Relaxed structures: amorphous Ge31Sb15Te54

A learned potential made each cell by melting and quenching, and DFT then relaxed it at 0 K.

A cell of the glass, with its volume free (Ge30Sb14Te52), relaxed in r2SCAN+rVV10:
96
Lattice="14.4352 0 0 0 14.4352 0 0 0 14.4352" pbc="T T T"
Sb 8.546 5.646 0.381
Sb 14.412 10.425 0.465
Te 12.161 12.128 0.658
Te 11.954 5.116 0.765
Ge 8.357 2.735 0.923
Te 7.976 8.476 1.298
Sb 2.864 13.134 1.474
Sb 5.823 2.067 1.715
Te 8.182 12.907 1.89
Ge 12.595 2.733 1.959
Te 1.749 1.285 2.067
Ge 1.495 7.626 2.38
Te 4.261 7.619 2.533
Ge 10.536 10.852 2.496
Ge 6.64 10.82 2.732
Te 10.106 1.805 2.782
Te 1.198 4.954 2.815
Te 12.303 8.653 2.793
Te 7.261 4.874 3.244
Te 0.943 11.612 3.222
Sb 13.442 13.705 3.182
Sb 4.219 4.686 3.399
Ge 5.98 0.342 3.85
Te 4.715 12.456 4.088
Te 11.984 5.231 4.4
Sb 10.239 7.536 4.566
Te 11.38 12.379 4.614
Te 8.341 10.366 4.857
Ge 10.287 3.328 4.992
Ge 13.317 10.178 4.992
Ge 14.137 2.461 5.092
Te 1.089 8.275 5.13
Ge 6.337 7.441 5.184
Te 4.438 2.065 5.27
Te 8.011 0.234 5.536
Ge 7.984 4.013 5.58
Te 0.638 14.412 5.639
Te 4.177 5.84 5.98
Te 11.767 1.64 6.357
Ge 6.504 11.708 6.369
Ge 6.727 2.216 6.834
Te 11.591 8.782 6.758
Te 8.195 6.255 6.938
Sb 13.557 6.526 6.903
Te 5.24 9.274 6.872
Te 0.926 3.885 7.151
Ge 2.744 8.324 7.301
Te 14.142 11.556 7.637
Ge 2.265 1.395 7.661
Ge 2.23 10.802 8.011
Te 3.76 13.012 7.991
Te 11.422 5.167 8.53
Ge 7.61 10.725 8.521
Ge 13.027 2.956 8.552
Sb 5.837 4.67 8.638
Te 9.983 12.15 8.597
Ge 8.751 2.095 8.762
Ge 12.893 13.808 8.992
Te 0.442 7.527 9.311
Te 4.068 2.508 9.614
Te 8.526 8.4 9.622
Te 7.151 0.157 9.813
Te 0.766 0.651 10.04
Te 11.013 1.434 10.22
Te 4.489 6.577 10.207
Ge 13.812 10.19 10.175
Ge 11.011 10.357 10.37
Te 7.997 4.034 10.483
Ge 2.556 4.646 10.536
Te 5.991 11.231 10.562
Ge 12.671 6.566 10.67
Te 2.122 10.6 10.743
Sb 2.926 13.355 10.794
Ge 9.551 13.605 10.911
Te 12.644 12.518 11.352
Te 13.887 4.254 11.484
Ge 6.544 1.979 11.792
Ge 7.459 9.456 11.752
Te 9.776 6.637 12.339
Te 13.28 8.762 12.701
Sb 11.378 3.648 12.801
Te 9.562 10.739 12.76
Te 3.131 3.523 12.962
Te 8.73 1.06 13.302
Te 2.036 7.478 13.515
Te 1.095 12.815 13.559
Sb 0.77 1.64 13.843
Ge 6.224 8.751 13.815
Sb 7.03 12.895 13.763
Te 4.871 0.328 14.044
Te 5.854 4.893 14.009
Ge 10.787 8.544 14.022
Te 12.269 1.228 14.12
Te 4.827 10.898 14.226
Sb 0.835 4.644 14.281
Ge 4.467 7.114 14.368

A cell of the glass, with its volume free (Ge31Sb16Te55), relaxed in r2SCAN+rVV10:
102
Lattice="15.0613 0 0 0 15.0613 0 0 0 15.0613" pbc="T T T"
Ge 1.291 10.444 0.166
Ge 9.28 1.892 0.279
Te 14.366 5.532 0.271
Sb 2.415 0.589 0.721
Sb 10.191 7.15 0.702
Te 0.712 12.894 0.7
Te 11.752 13.14 0.8
Sb 5.628 9.372 0.914
Te 10.673 9.977 0.892
Te 2.893 3.442 0.998
Te 2.989 7.242 1.578
Te 4.975 14.824 1.563
Sb 13.73 0.625 1.663
Ge 11.248 1.54 1.727
Ge 13.326 11.064 1.681
Te 7.445 2.534 2.013
Te 11.53 4.079 2.605
Sb 0.711 5.683 2.662
Sb 1.916 9.597 2.709
Te 7.646 12.648 2.688
Te 4.335 11.046 2.819
Te 7.707 8.431 2.914
Te 13.915 7.829 3.06
Sb 8.786 4.808 3.157
Ge 9.44 10.529 3.245
Te 14.671 2.614 3.587
Ge 11.018 12.704 3.731
Te 10.562 0.341 3.922
Te 5.084 5.852 4.315
Te 13.528 12.008 4.396
Sb 0.932 0.126 4.65
Te 3.229 1.807 5.098
Ge 5.781 8.45 5.147
Sb 11.957 2.711 5.171
Te 10.726 8.599 5.267
Ge 7.792 13.034 5.261
Ge 13.022 7.455 5.491
Te 9.274 3.843 5.74
Te 7.25 0.524 5.798
Te 2 12.505 5.931
Ge 13.045 5.054 6.065
Ge 2.858 6.194 6.149
Sb 4.482 14.273 6.133
Ge 12.208 10.637 6.445
Te 10.108 12.729 6.415
Sb 6.363 4.784 6.717
Te 6.145 11.637 6.777
Te 3.441 8.7 6.986
Te 14.915 0.713 7.214
Te 14.441 8.909 7.24
Te 7.375 7.41 7.277
Te 0.212 4.786 7.429
Ge 2.483 2.312 7.731
Te 10.903 1.227 8.069
Ge 0.753 13.42 8.059
Te 11.363 5.428 8.151
Ge 8.198 0.802 8.299
Te 3.954 4.799 8.293
Te 4.236 0.379 8.703
Ge 8.149 11.405 8.659
Te 13.389 12.64 8.711
Ge 5.167 7.789 8.943
Te 7.561 3.192 9.361
Te 10.517 8.729 9.37
Ge 13.653 5.053 9.481
Ge 13.138 8.839 9.584
Ge 10.327 3.356 9.775
Ge 13.033 0.782 9.902
Sb 2.583 12.921 10.003
Te 7.759 13.887 9.985
Te 6.054 10.198 10.188
Te 1.499 10.284 10.247
Ge 14.083 10.906 10.526
Te 7.864 6.005 10.778
Te 14.425 7.044 10.973
Te 13.308 3.179 11.23
Sb 3.932 2.398 11.629
Ge 9.129 0.751 11.737
Te 0.914 14.453 11.708
Sb 1.977 4.505 11.863
Ge 9.989 9.112 11.936
Te 11.648 14.959 12.058
Te 10.702 11.611 12.245
Sb 7.298 8.714 12.375
Te 4.079 6.189 12.702
Te 4.878 13.754 12.722
Ge 13.282 11.442 12.789
Ge 7.64 4.717 13.034
Ge 2.931 0.377 13.071
Te 11.3 7.186 13.15
Te 10.011 3.591 13.512
Te 3.379 10.061 13.75
Sb 5.476 3.218 13.933
Ge 2.151 7.652 13.905
Ge 13.769 13.627 13.999
Te 14.222 9.321 14.079
Te 14.603 1.615 14.155
Te 8.528 14.639 14.245
Ge 6.011 0.474 14.288
Ge 1.003 3.826 14.307
Te 7.324 10.943 14.376
Te 7.471 6.548 14.987

A cell of the glass, with its volume free (Ge31Sb14Te53), relaxed in r2SCAN+rVV10:
98
Lattice="14.7053 0 0 0 14.7053 0 0 0 14.7053" pbc="T T T"
Ge 11.378 4.92 0.036
Te 11.807 2.118 0.279
Te 11.823 8.149 0.343
Te 2.873 9.058 0.543
Ge 9.487 9.214 0.693
Te 9.829 11.831 0.793
Te 4.643 1.843 1.099
Te 0.973 1.737 1.164
Ge 5.241 8.099 1.21
Te 8.623 0.879 1.518
Sb 7.165 3.459 1.625
Te 0.366 6.52 1.627
Te 14.574 10.981 1.83
Ge 6.521 10.157 1.915
Sb 2.755 3.872 1.976
Te 9.731 5.034 2.22
Ge 4.655 12.766 2.387
Te 5.332 5.855 2.56
Ge 1.249 8.82 2.627
Ge 10.912 2.702 2.893
Te 8.413 8.622 2.995
Ge 6.782 14.316 3.014
Te 2.479 13.93 3.25
Sb 12.837 6.244 3.359
Te 12.258 14.02 3.369
Ge 12.874 11.47 3.774
Te 4.958 10.703 3.995
Te 5.722 1.694 4.241
Te 13.286 3.571 4.173
Sb 11.332 9.283 4.187
Te 8.314 12.865 4.611
Ge 5.282 7.011 5.04
Ge 1.773 9.058 5.117
Te 9.472 2.23 5.211
Te 2.594 6.446 5.233
Te 13.911 8.059 5.352
Ge 4.056 14.486 5.357
Ge 14.264 14.248 5.538
Ge 10.464 14.398 5.607
Te 10.345 6.423 5.749
Te 13.889 11.659 6.191
Ge 11.38 3.943 6.357
Te 5.633 4.713 6.412
Te 2.474 1.545 6.744
Sb 10.656 10.51 6.759
Te 7.868 9.726 6.971
Te 3.281 12.082 7.088
Ge 6.959 12.597 7.25
Te 12.642 0.604 7.433
Te 6.61 0.967 7.55
Ge 1.337 13.8 7.461
Ge 3.537 6.011 7.84
Sb 11.705 7.991 7.85
Te 4.556 8.567 7.831
Ge 7.917 5.716 7.862
Te 13.519 4.895 7.953
Te 9.46 3.504 8.436
Te 9.308 13.205 8.602
Sb 4.385 2.215 8.788
Te 0.933 8.207 8.848
Ge 13.988 2.456 8.886
Sb 2.435 10.514 9.398
Te 9.708 7.278 9.695
Sb 7.983 9.852 9.867
Te 0.312 12.594 9.878
Sb 8.195 0.672 10.016
Ge 11.6 4.901 9.959
Ge 5.947 8.052 10.006
Te 5.698 11.663 10.003
Te 6.4 5.518 10.142
Te 1.408 3.121 10.386
Ge 13.518 8.886 10.369
Te 3.713 0.139 10.621
Te 12.289 2.286 10.948
Ge 6.132 13.954 11.098
Ge 11.985 13.58 11.192
Te 11.197 10.893 11.551
Te 13.191 6.461 11.693
Te 4.23 8.283 11.976
Ge 14.606 1.739 12.241
Te 6.18 2.798 12.255
Ge 10.683 7.604 12.391
Ge 0.643 12.199 12.474
Te 9.871 0.008 12.579
Te 9.513 4.959 12.777
Te 0.147 9.605 12.769
Sb 8.798 12.135 12.874
Sb 3.507 2.353 13.168
Te 7.924 8.798 13.257
Te 13.434 13.637 13.534
Ge 5.846 7.118 13.721
Te 6.387 13.935 13.747
Ge 7.018 4.749 13.829
Ge 12.546 10.787 14.032
Te 2.395 13.352 14.014
Te 2.938 5.039 14.095
Sb 14.232 3.519 14.302
Sb 4.665 11.718 14.493

A cell of the glass, with its volume free (Ge31Sb16Te55), relaxed in r2SCAN+rVV10:
102
Lattice="15.0051 0 0 0 15.0051 0 0 0 15.0051" pbc="T T T"
Te 12.316 1.625 0.142
Te 2.455 5.44 0.091
Ge 9.106 10.217 0.13
Ge 12.442 8.532 0.206
Sb 8.105 3.755 0.386
Te 1.856 1.297 0.499
Te 9.873 7.724 0.521
Te 14.46 13.198 0.622
Sb 11.612 4.288 0.667
Te 6.458 6.05 0.782
Sb 2.06 11.212 0.908
Te 6.037 1.898 0.962
Te 4.117 9.041 1.099
Te 14.181 4.545 1.829
Ge 8.524 0.113 1.872
Ge 13.298 7.126 2.14
Te 6.66 13.151 2.138
Ge 2.711 7.101 2.2
Te 10.871 13.484 2.184
Ge 0.327 0.067 2.334
Te 12.142 10.139 2.389
Te 9.704 3.771 2.732
Te 0.505 8.433 2.718
Sb 8.677 11.326 2.718
Ge 5.424 3.944 3.016
Te 2.668 3.549 3.192
Te 6.983 9.063 3.478
Ge 13.711 1.627 3.56
Ge 14.343 11.248 3.664
Te 1.901 13.408 3.702
Ge 11.937 14.879 4.144
Ge 9.484 8.01 4.358
Ge 2.751 6.022 4.541
Te 12.23 6.505 4.5
Te 5.424 6.276 4.896
Te 3.474 10.155 4.872
Sb 4.171 14.776 4.871
Te 6.519 2.402 5.012
Ge 2.62 1.938 5.273
Te 10.5 10.337 5.349
Te 9.687 0.316 5.46
Te 13.087 12.952 5.596
Te 0.099 1.359 5.927
Sb 14.733 7.061 5.864
Ge 5.877 9.427 5.94
Te 14.281 9.876 6.135
Ge 5.456 4.239 6.524
Te 6.877 12.036 6.515
Ge 0.631 13.688 6.56
Te 8.801 6.806 6.715
Te 12.016 3.132 7.108
Sb 1.93 10.489 7.214
Te 3.061 3.543 7.302
Ge 9.069 10.837 7.431
Te 3.565 14.364 7.582
Sb 11.247 0.437 7.793
Te 2.189 7.765 7.988
Ge 9.438 3.854 8.085
Sb 6.582 0.52 8.293
Te 13.154 6.874 8.318
Ge 8.562 8.654 8.49
Ge 5.001 11.835 8.514
Te 6.519 4.831 8.802
Sb 14.282 4.06 8.904
Te 10.567 12.265 9.028
Te 14.604 13.945 9.175
Te 9.13 1.404 9.477
Te 6.22 9.296 9.542
Ge 0.148 8.014 9.691
Te 0.586 1.395 9.926
Sb 5.125 2.548 9.901
Te 14.218 10.427 10.133
Te 6.206 13.566 10.349
Te 10.234 5.077 10.404
Te 1.779 4.652 10.673
Te 9.784 8.27 10.816
Ge 12.546 3.903 11.093
Te 3.271 9.857 11.095
Ge 8.013 10.193 11.312
Sb 8.99 12.735 11.368
Te 11.983 0.003 11.61
Ge 0.761 6.738 11.728
Ge 1.118 11.091 11.818
Te 4.835 6.278 11.893
Sb 2.211 13.528 12.048
Te 6.972 2.731 12.115
Sb 14.129 1.699 12.467
Te 3.323 1.922 12.633
Te 13.456 5.908 12.824
Ge 10.451 1.775 13.058
Sb 7.35 6.919 13.182
Sb 2.728 7.946 13.259
Ge 5.626 0.676 13.369
Te 10.928 11.148 13.363
Te 6.775 9.705 13.632
Ge 4.841 4.033 13.677
Ge 0.575 14.794 13.772
Te 0.35 9.878 14.022
Te 8.86 14.718 14.117
Te 3.821 12.666 14.2
Ge 0.206 4.073 14.3
Ge 11.466 13.727 14.334

A cell of the glass, with its volume free (Ge31Sb14Te53), relaxed in r2SCAN+rVV10:
98
Lattice="14.6207 0 0 0 14.6207 0 0 0 14.6207" pbc="T T T"
Ge 12.758 11.723 0.14
Te 5.962 10.701 0.41
Ge 8.236 5.689 0.635
Te 13.779 9.235 0.591
Te 10.105 10.753 0.733
Te 3.915 14.034 0.866
Ge 3.423 4.669 0.967
Ge 1.785 1.057 1.437
Te 10.319 6.811 1.985
Ge 10.314 2.999 2.119
Te 6.218 7.02 2.142
Te 13.325 3.213 2.152
Ge 13.475 5.967 2.306
Te 3.203 9.853 2.285
Te 7.512 3.052 2.367
Te 14.136 12.695 2.437
Ge 7.503 11.488 2.456
Te 10.626 0.324 2.598
Te 1.71 5.992 2.692
Te 3.746 2.457 2.958
Ge 13.914 10.171 3.061
Sb 2.958 12.565 3.161
Te 7.558 9.025 3.735
Ge 6.277 4.912 3.969
Ge 10.895 12.313 4.115
Te 5.648 12.642 4.139
Sb 1.433 3.415 4.235
Sb 1.357 8.904 4.322
Te 11.701 9.623 4.38
Sb 8.188 0.823 4.498
Ge 10.566 4.194 4.455
Ge 12.366 1.108 4.642
Ge 5.183 9.925 4.842
Te 1.163 0.417 5.037
Te 12.898 5.41 5.037
Te 8.519 5.694 5.356
Te 4.477 7.162 5.918
Te 8.737 12.731 5.861
Te 12.633 13.345 5.859
Te 2.125 10.962 6.141
Te 10.154 2.086 6.199
Te 6.184 2.136 6.384
Ge 13.572 8.089 6.374
Te 2.692 4.042 6.759
Te 9.66 8.902 7.126
Ge 7.977 3.963 7.503
Te 5.842 10.525 7.534
Te 4.252 13.713 7.469
Sb 1.873 1.285 7.557
Ge 3.3 9.064 7.599
Ge 10.505 13.549 7.74
Te 13.476 10.543 7.886
Te 13.561 1.86 7.978
Sb 0.169 4.77 7.994
Ge 11.734 7.481 8.045
Sb 6.136 6.312 8.055
Te 0.978 7.551 8.244
Ge 10.884 11.046 8.176
Te 11.017 5.011 8.468
Ge 6.392 0.438 8.581
Sb 7.246 8.782 9.284
Te 0.792 13.438 9.405
Ge 3.305 12.584 9.626
Te 4.605 2.11 9.742
Te 3.974 5.91 9.833
Te 8.164 12.725 9.829
Ge 3.248 10.103 9.898
Te 8.973 2.231 10.381
Ge 14.057 11.284 10.415
Ge 6.666 3.718 10.617
Sb 1.29 4.019 10.569
Te 12.324 8.107 10.562
Te 10.094 10.545 10.693
Sb 13.588 2.295 10.805
Te 8.743 6.24 11.122
Ge 11.378 5.559 11.165
Ge 1.104 0.628 11.442
Te 5.288 9.533 11.397
Ge 9.118 14.518 11.509
Sb 0.618 6.598 11.685
Te 1.337 10.024 11.704
Te 11.712 14.24 11.752
Te 4.424 13.365 11.864
Ge 12.173 11.67 12.144
Ge 3.591 1.389 12.168
Sb 5.186 6.39 12.371
Te 5.903 3.68 13.205
Te 8.27 7.817 13.376
Sb 8.093 11.505 13.387
Te 0.454 13.792 13.546
Te 2.748 6.891 13.699
Ge 2.715 12.198 13.733
Te 13.436 5.85 13.776
Te 7.967 14.288 13.843
Sb 13.1 3.062 13.948
Te 10.204 3.295 14.082
Te 1.823 3.011 14.164
Ge 10.951 8.262 14.376

A cell of the glass, with its volume free (Ge31Sb16Te55), relaxed in r2SCAN+rVV10:
102
Lattice="14.8722 0 0 0 14.8722 0 0 0 14.8722" pbc="T T T"
Te 14.536 7.524 0.123
Te 2.272 13.997 0.249
Te 10.09 13.77 0.273
Sb 11.151 8.205 0.367
Te 6.163 12.076 0.44
Sb 8.411 9.196 0.548
Sb 10.134 1.647 1.09
Te 10.653 5.574 1.47
Ge 3.697 1.061 1.617
Te 1.299 2.478 1.58
Te 7.153 6.936 1.739
Ge 13.206 4.327 1.904
Te 2.643 5.766 2.203
Sb 0.821 12.203 2.228
Te 13.506 14.112 2.153
Te 7.02 0.808 2.392
Ge 7.75 13.108 2.449
Te 10.237 9.827 2.602
Sb 0.915 8.036 3.073
Te 3.855 10.542 3.11
Sb 4.669 7.822 3.742
Sb 9.217 6.578 3.777
Sb 0.028 1.001 3.937
Te 12.241 2.652 3.923
Te 8.46 3.8 3.92
Te 13.65 6.535 4.15
Te 2.366 13.888 4.191
Te 14.261 10.533 4.308
Sb 5.85 4.753 4.408
Te 4.285 2.37 4.735
Te 6.375 13.279 4.987
Sb 1.784 3.732 5.057
Te 10.543 13.664 5.318
Ge 5.065 10.998 5.419
Te 2.372 7.785 5.619
Sb 8.643 11.577 5.613
Te 6.627 8.914 5.736
Ge 1.683 10.49 5.896
Ge 12.451 11.866 6.157
Ge 12.949 3.786 6.393
Te 10.904 9.544 6.448
Te 13.893 14.58 6.387
Ge 12.985 7.673 6.495
Ge 1.375 13.221 6.645
Te 11.088 5.766 6.651
Te 6.194 5.314 7.17
Sb 0.66 2.249 7.479
Ge 8.659 3.465 7.47
Ge 4.672 3.041 7.698
Te 2.276 4.638 7.722
Te 2.921 0.479 7.881
Te 7.105 1.149 7.858
Te 11.286 2.043 7.908
Te 4.276 11.751 7.919
Te 0.494 10.123 8.334
Ge 10.182 14.233 8.332
Te 8.24 12.013 8.437
Ge 14.681 7.486 8.562
Ge 6.304 9.802 8.835
Te 12.342 12.551 9.01
Te 4.166 7.865 9.183
Ge 10.471 10.404 9.171
Te 8.578 7.828 9.396
Ge 2.837 10.249 9.721
Ge 10.897 6.252 9.879
Te 13.511 4.645 9.955
Ge 6.804 5.742 10.075
Te 14.092 0.707 10.237
Te 8.813 3.961 10.18
Te 12.703 8.405 10.241
Te 4.49 3.33 10.535
Ge 3.176 0.91 10.589
Sb 6.906 1.589 10.64
Ge 12.025 2.416 10.596
Ge 1.276 4.319 10.793
Te 5.133 14.044 10.919
Te 1.37 6.956 11.109
Te 9.921 0.026 11.216
Te 6.17 10.412 11.554
Ge 8.163 12.726 11.557
Ge 11.754 12.976 11.637
Te 1.046 12.881 11.718
Ge 13.439 6.482 12.085
Sb 4.45 8.187 12.052
Ge 1.079 0.755 12.157
Ge 8.555 8.169 12.159
Te 10.128 10.992 12.38
Te 10.564 6.203 12.694
Te 6.475 6.295 12.807
Ge 13.724 13.398 13.284
Ge 0.393 9.655 13.406
Sb 3.674 12.26 13.353
Te 1.22 3.841 13.481
Ge 7.71 13.695 13.877
Te 8.585 2.886 13.983
Te 4.592 2.232 14.202
Sb 2.192 6.354 14.309
Ge 6.85 1.071 14.64
Te 12.509 2.61 14.566
Te 2.791 9.892 14.725
Ge 14.601 0.675 14.798
Te 13.611 11.232 14.864
